Relaxed point defects in Ba8Bi4O17 (Cm)

Each is one defect in a periodic cell, named by the atoms that it adds and removes. Nearby atoms may have rearranged, and its site needn't be the most stable one. Unless it was free, the lattice is the bulk crystal's, which may come from another functional.

One interstitial H atom (Ba16Bi8HO34, charge +1), loosely relaxed in r2SCAN:
59
Lattice="-1.8864 -8.8016 5.9934 -1.8864 8.8016 5.9934 -9.9025 4.4008 -0.0388" pbc="T T T"
Ba -6.676 2.215 1.087
O -1.874 -0.018 1.602
O -4.096 2.058 1.891
Bi -3.904 -0.004 1.966
O -8.648 4.29 1.985
O -6.024 -0.014 2.735
Ba -10.569 2.384 2.931
Ba -10.703 6.355 2.993
O -5.865 4.402 3.055
Bi -7.804 4.395 3.932
O -7.901 6.54 3.88
O -3.371 0.078 4.009
O -7.783 2.265 4.044
O -2.023 -4.217 4.09
Bi -7.699 0.028 4.134
O -7.723 -2.244 4.238
O -2.441 3.996 4.151
Ba -4.882 2.276 4.596
Ba -4.912 -2.131 4.654
O -9.761 4.36 4.796
Ba -5.089 6.524 4.812
O -9.71 8.921 5.397
O -6.143 0.081 5.83
O -6.889 4.508 5.844
O -6.872 -4.607 5.871
O -9.588 -0.031 5.866
O -6.631 8.731 5.937
Bi -11.656 0.051 6.112
Bi -11.691 8.731 6.064
Ba -2.158 0.031 6.191
O -2.672 6.186 6.216
O -2.828 -6.104 6.301
O -2.88 -2.641 6.528
O -3.033 2.753 6.685
Ba -8.528 -2.679 7.014
Ba -8.542 2.632 7.02
Ba -8.459 6.603 7.013
H -8.786 -0.045 7.265
Ba -5.176 -4.363 7.782
Ba -5.256 4.302 7.889
O -6.054 -2.046 7.976
Bi -5.832 0.004 8
O -10.346 4.728 8.006
O -5.934 6.728 7.999
O -8.247 -0.078 8.124
O -6.213 2.02 8.12
O -10.989 8.812 8.087
O -3.753 0.05 8.217
O -11.383 -0.04 8.252
O -7.633 4.445 9.142
Ba -12.499 2.243 9.202
Ba -12.282 6.613 9.194
O -9.733 2.277 9.671
Bi -9.809 -0.026 9.881
Bi -9.583 4.42 9.944
O -5.959 -0.063 10.087
Ba -7.047 2.146 10.839
O -11.519 4.37 10.795
Ba -3.991 0.051 11.778

One interstitial H atom (Ba16Bi8HO34, charge -1), loosely relaxed in r2SCAN:
59
Lattice="-1.8864 -8.8016 5.9934 -1.8864 8.8016 5.9934 -9.9025 4.4008 -0.0388" pbc="T T T"
Ba -6.576 2.263 1.087
H -1.888 1.646 1.289
O -1.859 0.201 2.004
Bi -3.949 0.025 2.103
O -8.544 4.61 2.073
O -4.367 2.013 2.51
O -6.24 -0.276 2.686
Ba -10.339 2.529 2.971
O -5.765 4.727 3.061
Ba -10.526 6.638 3.443
O -7.611 2.32 3.687
Bi -7.917 0.026 3.946
Bi -7.608 4.472 3.981
O -3.655 -0.319 4.146
O -2.253 4.595 4.084
O -2.479 -5.242 4.166
O -7.749 6.626 4.243
O -8.083 -2.246 4.274
Ba -4.987 6.755 4.821
O -9.516 4.471 4.881
Ba -5.242 -2.17 4.978
Ba -4.941 2.017 5.032
O -10.352 1.482 5.363
O -9.63 8.95 5.612
O -6.968 -4.566 5.819
O -6.66 4.275 5.846
Ba -1.888 -0.624 5.935
O -6.687 0.072 5.863
Ba -2.023 -8.581 6.019
Bi -11.558 -0.155 6.002
Bi -11.651 8.898 6.053
O -6.327 9.25 6.062
O -2.495 2.561 6.172
O -2.717 6.325 6.381
O -3.173 -3.181 6.468
O -3.469 -6.301 6.859
Ba -8.474 2.436 6.958
Ba -8.531 6.441 6.978
Ba -8.508 -2.373 7.108
O -3.84 -0.015 7.401
O -5.917 6.841 7.549
Ba -5.309 -4.524 7.843
O -5.956 -2.057 7.751
Bi -5.851 -0.008 7.926
O -5.933 2.071 7.851
O -10.459 4.66 7.945
Ba -5.24 4.523 8.015
O -11.367 8.818 8.166
O -11.152 -0.066 8.453
O -7.947 -0.052 8.567
Ba -12.561 6.306 8.777
Ba -12.59 2.175 9.006
O -7.723 4.65 9.1
O -9.609 2.336 9.528
Bi -9.717 4.426 9.899
O -5.332 -0.02 9.959
Bi -9.673 0.111 9.973
Ba -6.808 2.307 10.544
O -11.68 4.161 10.647

One interstitial H atom (Ba16Bi8HO34, atomic moments summing to 0.9 μB), loosely relaxed in r2SCAN:
59
Lattice="-1.8864 -8.8016 5.9934 -1.8864 8.8016 5.9934 -9.9025 4.4008 -0.0388" pbc="T T T"
Ba -6.7 2.137 1.088
O -1.83 -0.03 1.689
Bi -3.872 -0.034 2.008
O -4.169 2.022 2.005
O -8.633 4.457 1.983
O -6.004 -0.142 2.741
Ba -10.531 2.338 2.898
O -5.834 4.483 3.062
Ba -10.706 6.36 3.07
O -7.691 2.264 3.812
Bi -7.77 4.396 3.92
O -1.803 -4.316 3.961
Bi -7.702 0.023 4.1
O -3.388 0.055 4.061
O -2.431 4.159 4.088
O -7.928 6.535 4.064
O -7.756 -2.258 4.337
Ba -4.888 2.265 4.611
Ba -4.948 -2.12 4.699
O -9.712 4.237 4.787
Ba -5.043 6.526 4.806
O -9.68 8.925 5.371
O -6.205 0.131 5.789
O -6.823 4.411 5.822
O -6.986 -4.72 5.855
O -9.372 0.169 5.981
O -6.544 8.728 6.007
Bi -11.66 8.772 6.014
Bi -11.676 -0.029 6.078
Ba -2.102 -0.077 6.167
O -2.589 6.257 6.186
O -3.124 -6.075 6.368
O -2.89 -2.676 6.504
O -3.003 2.769 6.569
H -8.909 0.018 6.901
Ba -8.406 6.619 6.948
Ba -8.487 -2.657 7.009
Ba -8.528 2.637 7.013
Ba -5.196 -4.447 7.693
O -5.962 -2.074 7.842
Ba -5.252 4.276 7.92
Bi -5.895 -0.017 7.982
O -10.293 4.87 7.96
O -5.858 6.691 8.028
O -10.942 8.811 8.013
O -3.799 0.081 8.082
O -6.233 2.01 8.15
O -8.183 -0.161 8.158
O -11.356 -0.143 8.335
Ba -12.27 6.583 9.044
Ba -12.606 2.192 9.198
O -7.638 4.456 9.182
O -9.792 2.303 9.496
Bi -9.773 -0.035 9.777
Bi -9.623 4.417 9.913
O -5.855 -0.118 10.08
O -11.593 4.354 10.676
Ba -7.111 2.069 10.789
Ba -3.985 0.135 11.813

N in place of one O atom (Ba16Bi8NO33, charge +1), loosely relaxed in r2SCAN:
58
Lattice="-1.8864 -8.8016 5.9934 -1.8864 8.8016 5.9934 -9.9025 4.4008 -0.0388" pbc="T T T"
O -1.977 -0.034 1.063
Ba -6.686 1.844 1.138
O -3.856 2.081 1.721
Bi -3.796 0.04 2.082
Ba -4.565 4.451 2.112
O -8.849 4.883 2.269
Ba -1.058 2.132 2.697
O -5.71 0.066 3.091
O -6.076 6.524 3.067
Ba -1.148 -2.093 3.162
O -6.604 3.266 3.416
O -2.506 -4.347 3.921
O -2.81 0.21 3.946
Bi -7.827 -0.103 3.991
O -7.732 -2.213 4.107
O -2.713 4.312 4.111
Bi -8.058 8.702 4.074
Bi -7.996 4.638 4.15
O -5.739 -4.444 4.636
O -9.087 6.481 4.683
O -9.401 3.361 4.935
Ba -4.783 -1.914 5.023
O -9.925 9.591 4.992
Ba -4.812 1.962 5.069
O -9.781 0.056 5.178
Ba -4.811 6.743 5.379
Bi -11.733 -0.008 5.831
O -6.756 4.939 5.789
O -2.143 -6.475 5.942
Bi -11.628 8.758 5.933
Ba -11.369 12.838 5.908
O -6.859 0.066 5.957
O -8.403 -4.565 6.053
O -6.85 8.679 6.086
O -2.272 -2.397 6.161
Ba -11.409 4.565 6.277
O -2.657 2.612 6.536
O -2.567 6.091 6.631
Ba -9.077 -2.105 6.727
O -4.059 0.215 7.046
Ba -8.797 1.824 7.097
Ba -8.492 6.79 7.252
O -5.354 -2.259 7.526
O -10.431 8.64 7.697
O -11.116 -0.088 7.909
Bi -5.873 -0.258 7.992
O -9.119 4.349 8.008
O -5.755 6.772 8.178
O -6.234 1.827 8.279
Ba -6.332 4.298 8.26
Ba -3.024 -2.328 8.805
N -7.915 -0.877 8.912
Ba -3.305 1.988 9.023
O -11.672 4.305 9.483
O -4.92 -0.315 9.906
O -9.387 2.05 9.872
Bi -9.648 4.251 10.045
Ba -6.787 1.747 11.028

N in place of one O atom (Ba16Bi8NO33, charge +3), loosely relaxed in r2SCAN:
58
Lattice="-1.8864 -8.8016 5.9934 -1.8864 8.8016 5.9934 -9.9025 4.4008 -0.0388" pbc="T T T"
Ba -6.657 2.383 0.987
O -2.037 0.07 1.161
O -4.056 2.158 1.776
Bi -3.956 0.051 1.914
O -8.783 4.515 2.003
O -6.039 -0.022 2.672
Ba -10.759 6.337 2.702
Ba -10.578 2.313 2.82
O -5.995 4.572 2.987
O -7.791 2.234 3.563
O -3.268 0.085 3.899
Bi -7.886 4.388 3.923
Bi -7.783 0.099 3.953
O -2.481 3.715 4.017
O -2.333 -3.824 4.102
Bi -7.934 8.762 4.103
O -7.764 -2.095 4.201
O -8.106 6.527 4.28
Ba -4.903 2.321 4.393
Ba -4.851 -2.154 4.529
O -9.766 4.104 4.81
O -9.698 9.336 5.172
Ba -5.252 6.36 5.288
O -9.57 0.188 5.398
O -6.591 0.323 5.631
O -6.496 -4.322 5.764
O -6.864 4.195 5.771
O -2.212 -6.284 5.915
Bi -11.594 8.48 5.892
O -6.755 8.786 5.938
Bi -11.615 0.129 5.973
Ba -2.01 -0.088 6.082
O -2.715 5.877 6.185
O -3.04 -2.742 6.682
Ba -8.96 -2.384 6.865
O -3.646 2.107 6.857
Ba -8.446 2.314 7.04
Ba -8.574 6.495 7.117
Bi -5.036 0.572 7.454
Ba -5.303 4.205 7.929
O -5.934 6.76 7.867
Ba -5.443 -3.972 7.996
O -10.953 -0.079 7.979
O -10.508 4.608 8.153
O -10.92 8.693 8.308
O -6.228 1.943 8.438
O -6.844 -1.699 8.462
N -7.161 -0.563 8.949
O -7.689 4.648 8.928
O -3.756 -0.064 9.005
Ba -12.093 2.279 9.121
Ba -12.285 6.582 9.33
O -9.426 2.296 9.791
O -6.493 -0.262 9.98
Bi -9.47 4.461 9.98
O -11.275 4.372 11.05
Ba -6.89 2.215 11.068
Ba -3.911 -0.28 11.637

N in place of one O atom (Ba16Bi8NO33, atomic moments summing to 0.9 μB), loosely relaxed in r2SCAN:
58
Lattice="-1.8864 -8.8016 5.9934 -1.8864 8.8016 5.9934 -9.9025 4.4008 -0.0388" pbc="T T T"
Ba -6.58 2.359 1.113
O -1.908 -0.176 1.79
Bi -3.958 -0.04 1.982
O -8.482 4.421 1.981
O -4.105 2.023 2.064
O -6.066 -0.029 2.628
Ba -10.58 2.206 3.068
Ba -10.714 6.242 3.072
O -5.731 4.434 3.171
N -1.651 4.426 3.837
O -7.775 -2.236 3.885
O -7.718 2.233 3.865
Bi -7.713 4.397 3.943
O -3.563 -0.052 4.047
Bi -7.813 -0.014 3.97
O -7.878 6.539 3.981
O -2.338 -4.452 4.082
Bi -7.936 8.826 4.157
Ba -4.983 -2.21 4.673
O -9.686 4.238 4.726
Ba -5.042 6.728 4.68
Ba -5.012 2.061 4.765
O -9.548 0.026 5.355
O -6.466 -0.066 5.813
O -6.398 8.864 5.804
O -6.903 -4.371 5.859
O -6.938 4.372 5.884
O -9.334 8.791 5.896
Ba -2.037 -0.047 5.98
Bi -11.492 8.82 6.016
Ba -2.067 8.833 6.021
Bi -11.703 -0.033 6.062
O -2.773 2.709 6.302
O -2.866 6.074 6.333
O -2.916 -2.642 6.443
O -3.019 -6.164 6.49
Ba -8.465 -2.332 7.011
Ba -8.55 2.38 7.006
Ba -8.538 6.395 7.085
O -3.866 0.214 7.628
Ba -5.202 -4.425 7.747
Ba -5.14 4.405 7.686
Bi -5.904 0.039 7.947
O -6.108 2.107 7.906
O -6.068 6.708 7.92
O -5.947 -2.043 8.009
O -10.483 4.401 8.002
O -11.175 8.806 8.151
O -8 -0.009 8.583
Ba -12.709 2.622 9.003
Ba -12.494 6.564 9.01
O -12.179 0.041 9.108
O -7.74 4.376 9.08
Bi -9.669 4.405 9.942
O -5.395 0.037 10.001
O -9.818 2.274 9.994
Ba -6.878 2.203 10.607
O -11.622 4.567 10.734

N in place of one O atom (Ba16Bi8NO33, charge +2, atomic moments summing to 0.7 μB), loosely relaxed in r2SCAN:
58
Lattice="-1.8864 -8.8016 5.9934 -1.8864 8.8016 5.9934 -9.9025 4.4008 -0.0388" pbc="T T T"
Ba -6.595 2.375 1.096
O -1.909 -0.193 1.776
Bi -3.946 -0.036 1.979
O -4.126 2.008 2.047
O -8.54 4.395 2.026
O -6.138 -0.04 2.655
Ba -10.657 6.134 3.036
Ba -10.561 2.181 3.13
O -5.749 4.434 3.115
O -10.635 8.86 3.219
O -7.697 2.146 3.845
O -7.764 -2.155 3.9
Bi -7.688 4.387 3.939
N -1.826 4.486 3.947
Bi -7.755 -0.009 3.978
O -3.564 -0.046 4.03
O -7.889 6.527 4.02
O -2.321 -4.475 4.097
Bi -7.87 8.829 4.145
Ba -4.982 -2.199 4.703
Ba -5.018 6.695 4.682
Ba -4.975 2.08 4.812
O -9.634 4.191 4.758
O -9.434 0.045 5.211
O -6.488 -0.047 5.743
O -6.882 -4.369 5.824
O -6.875 4.323 5.845
O -6.413 8.882 5.776
O -9.357 8.823 5.856
Ba -2.011 -0.057 5.953
Ba -2.055 8.816 6.029
Bi -11.677 -0.05 6.062
Bi -11.45 8.83 6.171
O -2.641 2.668 6.334
O -2.824 6.072 6.432
O -3.032 -6.126 6.549
O -2.89 -2.678 6.482
Ba -8.46 -2.352 6.97
Ba -8.568 2.372 6.975
Ba -8.572 6.391 7.046
O -3.91 0.255 7.5
Ba -5.213 -4.445 7.693
Ba -5.222 4.421 7.763
O -5.913 -2.038 7.929
Bi -5.91 0.039 7.939
O -6.143 2.091 7.892
O -6.113 6.744 7.865
O -10.556 4.464 8.034
O -11.112 8.798 8.283
O -7.988 -0.049 8.605
Ba -2.831 -1.635 8.972
O -7.758 4.399 9.046
Ba -12.48 6.579 9.042
O -9.817 2.272 9.934
Bi -9.664 4.407 9.926
O -5.317 0.005 9.962
Ba -6.85 2.205 10.603
O -11.588 4.597 10.768

N in place of one O atom (Ba16Bi8NO33, charge -1), loosely relaxed in r2SCAN:
58
Lattice="-1.8864 -8.8016 5.9934 -1.8864 8.8016 5.9934 -9.9025 4.4008 -0.0388" pbc="T T T"
Ba -0.213 -0.084 0.179
Ba -6.56 2.206 0.969
Bi -3.949 -0.025 2.044
O -1.862 0.044 2.095
O -8.576 4.878 2.078
O -4.273 2.004 2.317
O -6.157 -0.216 2.544
O -5.794 4.571 3.064
Ba -10.593 2.176 3.243
Ba -10.475 6.534 3.189
O -7.796 2.289 3.499
Bi -7.851 -0.023 3.923
Bi -7.701 4.407 3.934
O -2.337 -4.728 4.117
O -3.761 -0.241 4.12
O -2.412 4.801 4.132
O -7.968 -2.271 4.231
O -7.814 6.534 4.365
Ba -4.973 6.623 4.742
Ba -5.055 2.089 4.837
O -9.622 4.232 4.802
Ba -5.159 -2.184 4.927
O -9.758 0.357 5.435
O -9.715 8.897 5.446
O -6.853 -4.613 5.813
O -6.563 0.127 5.828
O -6.802 4.106 5.805
Ba -2.023 -0.057 5.915
O -6.385 9.155 5.921
Bi -11.696 -0.071 6.081
Bi -11.706 8.866 6.064
O -2.742 2.609 6.216
O -2.778 -2.681 6.34
O -3.015 -6.113 6.599
O -2.938 6.124 6.677
Ba -8.48 -2.382 7.02
Ba -8.496 2.25 7.038
Ba -8.571 6.426 7.011
O -5.974 6.785 7.541
O -5.842 -2.119 7.637
O -3.807 0.004 7.638
Ba -5.264 -4.533 7.85
Ba -5.277 4.446 7.828
Bi -5.861 -0.054 7.995
O -5.941 2.051 8.019
O -10.533 4.609 8.019
O -11.119 -0.081 8.15
O -11.222 8.649 8.164
N -7.94 -0.189 8.608
Ba -12.538 2.312 9.001
Ba -12.58 6.357 8.966
O -7.73 4.567 9.068
O -9.648 2.279 9.644
Bi -9.676 4.388 9.929
Bi -9.577 0.013 9.959
O -5.275 -0.106 10.052
Ba -6.786 2.224 10.588
O -11.627 4.209 10.785
